Relaxed structures from a DFT study of one Fe atom on free-standing monolayer 1T-HfS2 with one S vacancy in the upper face

They can include metastable forms and reference structures, such as a clean host or a free molecule. Learned potentials proposed many of the starting structures, and made any amorphous part.

A slab (FeHf16S31), relaxed in r2SCAN+rVV10:
48
Lattice="14.5334 0 0 -7.2667 12.5863 0 0 0 17" pbc="T T F"
S 5.349 11.481 6.815
S 0.05 2.107 7.062
S 10.777 2.126 7.066
S 3.613 8.347 7.144
S 7.227 8.274 7.066
S 1.766 11.546 7.144
S -5.419 11.58 7.062
S 3.673 2.123 7.187
S 7.228 2.098 7.233
S -1.838 5.236 7.153
S 1.842 5.23 7.198
S 5.429 5.214 7.233
S 9.05 5.227 7.192
S -3.654 8.38 7.153
S -0.011 8.387 7.176
S -1.819 11.57 7.198
Hf 12.694 1.003 8.247
Hf 7.214 10.496 8.247
Hf 1.891 1.094 8.466
Hf 3.662 10.507 8.498
Hf 9.109 1.037 8.597
Hf -0.027 4.187 8.578
Hf 10.885 4.176 8.601
Hf -1.833 7.335 8.595
Hf 9.057 7.342 8.601
Hf 1.812 7.353 8.608
Hf 5.451 7.374 8.596
Hf -3.656 10.473 8.578
Hf 0.005 10.483 8.608
Hf 5.482 1.033 8.694
Hf 3.633 4.235 8.694
Hf 7.259 4.194 8.681
S 12.731 2.994 9.909
S 8.956 9.532 9.909
S 10.99 0.02 9.972
S 1.755 3.062 10.023
S -0.024 6.268 10.024
S 10.884 6.286 10.029
S -1.853 9.435 10.024
S 1.862 9.468 10.013
S 5.511 9.511 9.972
S -3.74 12.579 10.023
S 5.438 3.142 10.121
S 9.105 3.126 10.068
S 3.616 6.323 10.083
S 7.257 6.326 10.068
S 0.015 12.559 10.083
Fe 5.9 11.8 10.185

A slab (FeHf16S31), relaxed in r2SCAN+rVV10:
48
Lattice="14.5334 0 0 -7.2667 12.5863 0 0 0 17" pbc="T T F"
S 0.107 2.198 6.864
S 10.685 2.222 6.927
S 5.417 11.395 6.864
S -1.86 5.274 7.133
S -5.461 11.544 7.12
S 1.769 11.56 7.133
S 3.661 2.141 7.162
S 7.221 2.13 7.242
S 1.875 5.27 7.153
S 9.032 5.268 7.242
S 3.64 8.328 7.152
S 7.243 8.345 7.161
S -3.681 8.397 7.204
S -0.019 8.402 7.167
S -1.845 11.576 7.204
S 5.457 5.24 7.267
Hf 12.67 1.076 7.873
Hf 1.797 1.093 8.445
Hf 7.219 10.483 8.444
Hf 0 4.224 8.464
Hf 3.609 10.474 8.464
Hf 9.089 1.061 8.58
Hf 10.892 4.185 8.579
Hf -1.846 7.36 8.604
Hf 1.797 7.353 8.617
Hf -3.67 10.51 8.623
Hf -0.03 10.506 8.604
Hf 5.434 1.061 8.678
Hf 3.619 4.208 8.674
Hf 7.253 4.204 8.731
Hf 5.432 7.348 8.673
Hf 9.066 7.35 8.677
S 11.159 0.057 9.789
S 12.797 2.895 9.79
S 3.496 0.037 10.019
S 1.706 3.087 9.986
S -0.021 6.241 9.995
S -1.841 9.454 10.045
S 1.852 9.485 9.994
S 8.982 9.54 10.018
S 5.447 9.566 9.986
S 7.299 0.009 10.072
Fe 13.702 0.484 10.136
S 5.416 3.147 10.134
S 9.14 3.114 10.065
S 3.594 6.316 10.11
S 7.25 6.323 10.133
S 10.909 6.261 10.072

A slab (FeHf16S31), relaxed in r2SCAN+rVV10:
48
Lattice="14.5334 0 0 -7.2667 12.5863 0 0 0 17" pbc="T T F"
Fe 5.41 9.371 6.737
S 10.758 2.17 7.145
S 7.326 8.237 7.097
S 3.782 2.188 7.171
S 0.011 2.021 7.348
S 7.271 2.116 7.33
S 9.069 5.235 7.32
S -1.828 5.25 7.313
S 1.823 5.253 7.335
S 5.463 5.256 7.318
S 3.528 8.336 7.254
S -3.635 8.399 7.327
S -0.009 8.381 7.318
S -1.824 11.542 7.335
S 1.816 11.529 7.304
S 5.512 11.559 7.254
S -5.552 11.573 7.415
Hf 2.096 1.223 8.503
Hf 12.453 1.193 8.458
Hf 7.245 10.172 8.576
Hf -0.001 4.206 8.735
Hf -1.834 7.352 8.746
Hf 5.441 7.356 8.748
Hf 0.01 10.478 8.74
Hf 3.675 10.464 8.731
Hf 5.528 1.048 8.784
Hf 9.014 1.022 8.77
Hf 7.267 4.212 8.804
Hf 3.682 4.301 8.8
Hf 10.856 4.273 8.776
Hf 1.796 7.345 8.804
Hf 9.088 7.304 8.79
Hf -3.632 10.484 8.774
S 10.996 0.039 10.094
S 3.576 0.054 10.131
S 12.701 3.042 10.09
S 1.822 3.08 10.126
S 9.095 3.135 10.2
S 5.451 3.154 10.212
S -0.011 6.263 10.201
S 7.256 6.298 10.208
S -1.827 9.443 10.203
S 9.038 9.445 10.159
S 1.835 9.453 10.19
S 5.488 9.487 10.228
S 3.638 6.321 10.263
S 10.895 6.295 10.256
S 0.014 12.57 10.256

A slab (FeHf16S31), relaxed in r2SCAN+rVV10:
48
Lattice="14.5334 0 0 -7.2667 12.5863 0 0 0 17" pbc="T T F"
S 3.783 2.206 6.942
S 10.746 2.206 6.942
S -5.439 11.463 6.97
S 5.435 11.462 6.97
S -0.002 2.14 7.084
S 7.265 2.151 7.096
S -1.817 5.259 7.126
S 1.813 5.259 7.126
S -3.647 8.358 7.121
S -0.002 8.371 7.11
S 3.643 8.358 7.121
S 7.265 8.379 7.123
S -1.802 11.548 7.072
S 1.798 11.548 7.072
S 5.468 5.29 7.157
S 9.061 5.29 7.157
Hf 2.004 1.022 8.149
Hf 12.525 1.022 8.148
Hf 7.265 10.449 8.422
Hf 5.49 1.071 8.521
Hf 9.04 1.071 8.521
Hf 3.639 4.211 8.533
Hf 10.89 4.211 8.533
Hf -3.602 10.477 8.5
Hf -0.002 10.492 8.5
Hf 3.598 10.476 8.5
Hf -0.002 4.222 8.572
Hf 7.265 4.227 8.61
Hf -1.815 7.342 8.568
Hf 1.811 7.342 8.568
Hf 5.43 7.346 8.625
Hf 9.099 7.346 8.625
Fe -0.002 1.64 9.808
S 3.553 0.042 9.855
S 10.977 0.042 9.855
S 1.852 3.041 9.926
S 12.677 3.041 9.925
S -5.486 9.555 9.95
S 5.482 9.555 9.95
S 7.265 0.006 9.975
S 5.434 3.139 9.987
S 9.095 3.139 9.987
S -3.62 6.294 10.034
S -0.002 6.289 10.03
S 3.616 6.294 10.034
S -1.824 9.477 9.966
S 1.82 9.477 9.966
S 7.265 6.316 10.058

A slab (FeHf16S31), relaxed in r2SCAN+rVV10:
48
Lattice="14.5334 0 0 -7.2667 12.5863 0 0 0 17" pbc="T T F"
Fe 14.531 0.001 6.908
S -0.002 2.196 7.014
S 3.738 2.161 6.987
S 10.791 2.161 6.987
S 7.265 8.268 6.987
S -5.368 11.49 7.014
S 5.364 11.49 7.014
S 7.265 2.115 7.164
S 5.462 5.237 7.164
S 9.067 5.238 7.164
S -1.826 5.263 7.158
S 1.822 5.263 7.158
S -3.624 8.377 7.158
S -0.002 8.392 7.151
S 3.62 8.377 7.158
S -1.8 11.536 7.158
S 1.796 11.536 7.158
Hf 2.023 1.17 8.32
Hf 12.506 1.17 8.32
Hf 7.265 10.249 8.32
Hf 5.501 1.043 8.604
Hf 9.028 1.043 8.604
Hf -0.002 4.223 8.59
Hf 3.651 4.246 8.604
Hf 7.264 4.197 8.649
Hf 10.878 4.246 8.604
Hf -1.819 7.344 8.596
Hf 1.814 7.344 8.596
Hf 5.415 7.301 8.604
Hf 9.114 7.301 8.604
Hf -3.613 10.477 8.59
Hf -0.002 10.489 8.596
Hf 3.609 10.477 8.59
S 3.546 0.038 9.943
S 10.983 0.039 9.943
S 1.804 3.055 9.943
S 12.725 3.056 9.943
S 5.523 9.496 9.943
S 9.006 9.496 9.943
S 5.434 3.14 10.037
S 9.095 3.14 10.037
S -0.002 6.268 10.042
S 7.265 6.31 10.037
S -1.842 9.454 10.042
S 1.838 9.454 10.042
S 7.265 0.004 10.092
S 3.634 6.293 10.092
S 10.896 6.293 10.092

A slab (FeHf16S31), relaxed in r2SCAN+rVV10:
48
Lattice="14.5334 0 0 -7.2667 12.5863 0 0 0 17" pbc="T T F"
S -0.002 2.199 6.817
S 3.714 2.176 7.064
S 10.815 2.176 7.064
S -1.85 5.27 7.14
S 1.845 5.27 7.14
S -5.471 11.476 7.058
S -1.818 11.548 7.149
S 1.813 11.548 7.149
S 5.467 11.476 7.058
S 7.264 2.122 7.188
S 5.465 5.264 7.229
S 9.064 5.264 7.229
S 7.265 8.331 7.184
S -3.663 8.363 7.194
S -0.002 8.389 7.171
S 3.659 8.363 7.194
Hf 1.786 1.076 8.246
Hf 12.743 1.076 8.246
Hf -0.002 4.15 8.494
Hf 7.265 10.391 8.464
Hf 5.435 1.058 8.598
Hf 9.092 1.058 8.598
Hf 3.606 4.167 8.594
Hf 10.924 4.166 8.594
Hf -1.808 7.327 8.604
Hf 1.804 7.328 8.603
Hf -3.632 10.5 8.574
Hf -0.002 10.495 8.59
Hf 3.628 10.501 8.574
Hf 7.265 4.188 8.676
Hf 5.417 7.308 8.69
Hf 9.112 7.308 8.69
S 3.49 0.05 9.907
S 11.039 0.05 9.907
S 7.265 0.004 10.025
S 1.784 3.046 9.969
S 12.745 3.045 9.969
S -0.002 6.227 10.01
S -5.497 9.523 10.02
S -1.831 9.459 10.02
S 1.826 9.459 10.02
S 5.493 9.523 10.02
S 5.418 3.125 10.064
S 9.111 3.125 10.064
S -3.603 6.28 10.079
S 3.599 6.28 10.079
S 7.264 6.292 10.117
Fe -0.002 1.562 10.183
